Relaxed surfaces of LaNi2SnSb (P4/nmm)

Miller indices refer to the conventional cell with roughly a = 4.4 Å, c = 10.3 Å. A slab's termination, or an adsorbate's site, needn't be the most stable one. Unless it was free, the lattice is the bulk crystal's, which may come from another functional.

A (112) slab with O added as an adsorbate (8 La, 16 Ni, 1 O, 8 Sb and 8 Sn atoms), relaxed in RPBE with the first 20 atoms held:
41
Lattice="6.3392 0 0 0 12.2278 0 0 0 25.1147" pbc="T T F"
Sb 0 10.866 6.438
Ni 0 4.631 6.973
Sn 1.662 2.725 7.076
Sn 4.677 2.725 7.076
La 3.17 11.826 7.303
La 3.17 5.934 7.511
Ni 1.294 9.038 7.652
Ni 5.045 9.038 7.652
Ni 0 0.793 7.809
Sb 0 6.891 7.91
Ni 3.17 3.231 9.301
Sb 3.17 9.265 9.318
Sn 1.575 1.244 9.897
Sn 4.765 1.244 9.897
Ni 1.643 7.275 9.886
Ni 4.696 7.275 9.886
La 0 10.333 9.934
La 0 4.322 9.987
Ni 3.17 11.492 10.583
Sb 3.17 5.334 10.714
Sb 0 7.643 11.923
Ni 0 1.403 12.008
Ni 1.464 5.636 12.623
Ni 4.875 5.636 12.623
La 3.17 2.676 12.726
La 3.17 8.533 12.66
Sn 1.623 11.718 12.733
Sn 4.716 11.718 12.733
Sb 0 3.617 13.208
Ni 0 9.77 13.311
Sb 3.17 5.722 14.624
Ni 3.17 12.226 14.838
La 0 1.076 15.339
La 0 6.902 15.335
Ni 1.316 3.977 15.4
Ni 5.023 3.977 15.4
Ni 3.17 8.138 15.43
Sn 1.569 10.192 15.521
Sn 4.77 10.192 15.521
Sb 3.17 2.29 16.003
O 0 5.004 16.356

A (112) slab with O added as an adsorbate (8 La, 16 Ni, 1 O, 8 Sb and 8 Sn atoms), relaxed in RPBE with the first 20 atoms held:
41
Lattice="6.3392 0 0 0 12.2278 0 0 0 25.1147" pbc="T T F"
Sb 0 10.866 6.438
Ni 0 4.631 6.973
Sn 1.662 2.725 7.076
Sn 4.677 2.725 7.076
La 3.17 11.826 7.303
La 3.17 5.934 7.511
Ni 1.294 9.038 7.652
Ni 5.045 9.038 7.652
Ni 0 0.793 7.809
Sb 0 6.891 7.91
Ni 3.17 3.231 9.301
Sb 3.17 9.265 9.318
Sn 1.575 1.244 9.897
Sn 4.765 1.244 9.897
Ni 1.643 7.275 9.886
Ni 4.696 7.275 9.886
La 0 10.333 9.934
La 0 4.322 9.987
Ni 3.17 11.492 10.583
Sb 3.17 5.334 10.714
Sb 6.325 7.669 11.934
Ni 0.014 1.476 12.023
Ni 1.446 5.684 12.599
La 3.169 8.661 12.603
La 3.162 2.603 12.686
Ni 4.833 5.696 12.709
Sn 1.598 11.71 12.707
Sn 4.743 11.738 12.697
Sb 6.333 3.686 13.306
Ni 6.296 9.762 13.369
Sb 3.063 6.048 14.557
Ni 3.161 12.142 14.816
Ni 4.44 3.956 14.937
Ni 1.868 3.87 14.983
La 0.052 1.092 15.297
La 6.231 7.034 15.302
Sn 1.611 10.134 15.466
Sn 4.925 10.327 15.641
Ni 3.286 8.235 15.768
Sb 3.226 2.086 16.167
O 5 8.308 16.606

A (112) slab (8 La, 16 Ni, 8 Sb and 8 Sn atoms), relaxed in RPBE with the first 20 atoms held:
40
Lattice="6.3392 0 0 0 12.2278 0 0 0 25.1147" pbc="T T F"
Sb 0 10.866 6.438
Ni 0 4.631 6.973
Sn 1.662 2.725 7.076
Sn 4.677 2.725 7.076
La 3.17 11.826 7.303
La 3.17 5.934 7.511
Ni 1.294 9.038 7.652
Ni 5.045 9.038 7.652
Ni 0 0.793 7.809
Sb 0 6.891 7.91
Ni 3.17 3.231 9.301
Sb 3.17 9.265 9.318
Sn 1.575 1.244 9.897
Sn 4.765 1.244 9.897
Ni 1.643 7.275 9.886
Ni 4.696 7.275 9.886
La 0 10.333 9.934
La 0 4.322 9.987
Ni 3.17 11.492 10.583
Sb 3.17 5.334 10.714
Sb 0 7.62 11.896
Ni 0 1.451 12.033
La 3.17 8.628 12.625
La 3.17 2.616 12.682
Ni 1.52 5.677 12.721
Ni 4.819 5.677 12.721
Sn 1.597 11.702 12.718
Sn 4.742 11.702 12.718
Sb 0 3.684 13.291
Ni 0 9.718 13.311
Sb 3.17 6.054 14.694
Ni 3.17 12.147 14.812
Ni 1.87 3.91 14.964
Ni 4.469 3.91 14.964
La 0 7.013 15.096
La 0 1.12 15.304
Sn 1.504 10.218 15.543
Sn 4.836 10.218 15.543
Ni 3.17 8.315 15.639
Sb 3.17 2.081 16.172

A (100) slab (4 La, 8 Ni, 4 Sb and 4 Sn atoms), relaxed in RPBE:
20
Lattice="4.4825 0 0 0 10.4563 0 0 0 22.3637" pbc="T T F"
Sb 3.362 9.246 7.504
Sn 1.121 5.202 7.595
Ni 3.362 6.659 7.886
La 3.362 2.483 8.101
Ni 1.121 10.34 8.232
Ni 3.362 0.068 9.769
La 1.121 7.954 9.843
Ni 1.121 3.852 9.994
Sn 3.362 5.24 10.04
Sb 1.121 1.324 10.329
Sb 3.362 9.132 12.035
Sn 1.121 5.216 12.324
Ni 3.362 6.604 12.37
La 3.362 2.502 12.521
Ni 1.121 10.388 12.595
Ni 3.362 0.117 14.131
La 1.121 7.974 14.263
Ni 1.121 3.797 14.478
Sn 3.362 5.254 14.769
Sb 1.121 1.211 14.859

A (100) slab with O added as an adsorbate (8 La, 16 Ni, 1 O, 8 Sb and 8 Sn atoms), relaxed in RPBE with the first 20 atoms held:
41
Lattice="8.965 0 0 0 10.4563 0 0 0 22.3637" pbc="T T F"
Sn 1.121 5.202 6.345
Sn 5.603 5.202 6.345
Sb 3.362 9.246 6.254
Sb 7.844 9.246 6.254
Ni 3.362 6.659 6.636
Ni 7.844 6.659 6.636
La 3.362 2.483 6.851
La 7.844 2.483 6.851
Ni 1.121 10.34 6.982
Ni 5.603 10.34 6.982
Ni 3.362 0.068 8.519
Ni 7.844 0.068 8.519
La 1.121 7.954 8.593
La 5.603 7.954 8.593
Ni 1.121 3.852 8.744
Ni 5.603 3.852 8.744
Sn 3.362 5.24 8.79
Sn 7.844 5.24 8.79
Sb 1.121 1.324 9.079
Sb 5.603 1.324 9.079
Sb 7.844 9.185 10.765
Sb 3.362 9.117 10.874
Sn 1.106 5.269 11.073
Sn 5.617 5.269 11.073
Ni 3.362 6.579 11.065
Ni 7.844 6.621 11.1
La 7.844 2.454 11.239
La 3.362 2.555 11.23
Ni 1.136 10.422 11.348
Ni 5.588 10.422 11.348
Ni 3.362 0.224 12.874
Ni 7.844 0.043 13.005
Ni 1.16 3.854 13.213
Ni 5.564 3.854 13.213
La 0.804 8.079 13.309
La 5.919 8.079 13.309
Sn 7.844 5.111 13.469
Sn 3.362 5.33 13.479
Sb 1.114 1.306 13.552
Sb 5.61 1.306 13.552
O 7.844 8.692 14.161

A (100) slab (8 La, 16 Ni, 8 Sb and 8 Sn atoms), relaxed in RPBE with the first 20 atoms held:
40
Lattice="8.965 0 0 0 10.4563 0 0 0 22.3637" pbc="T T F"
Sn 1.121 5.202 6.345
Sn 5.603 5.202 6.345
Sb 3.362 9.246 6.254
Sb 7.844 9.246 6.254
Ni 3.362 6.659 6.636
Ni 7.844 6.659 6.636
La 3.362 2.483 6.851
La 7.844 2.483 6.851
Ni 1.121 10.34 6.982
Ni 5.603 10.34 6.982
Ni 3.362 0.068 8.519
Ni 7.844 0.068 8.519
La 1.121 7.954 8.593
La 5.603 7.954 8.593
Ni 1.121 3.852 8.744
Ni 5.603 3.852 8.744
Sn 3.362 5.24 8.79
Sn 7.844 5.24 8.79
Sb 1.121 1.324 9.079
Sb 5.603 1.324 9.079
Sb 3.362 9.135 10.781
Sb 7.844 9.136 10.781
Sn 1.121 5.212 11.074
Sn 5.603 5.212 11.074
Ni 3.362 6.606 11.123
Ni 7.844 6.606 11.118
La 3.362 2.494 11.27
La 7.844 2.495 11.27
Ni 1.121 10.387 11.341
Ni 5.603 10.387 11.341
Ni 3.362 0.117 12.881
Ni 7.844 0.111 12.886
La 1.118 7.979 13.008
La 5.606 7.98 13.008
Ni 1.116 3.792 13.228
Ni 5.607 3.792 13.228
Sn 3.362 5.251 13.514
Sn 7.844 5.257 13.515
Sb 1.121 1.198 13.612
Sb 5.603 1.198 13.612
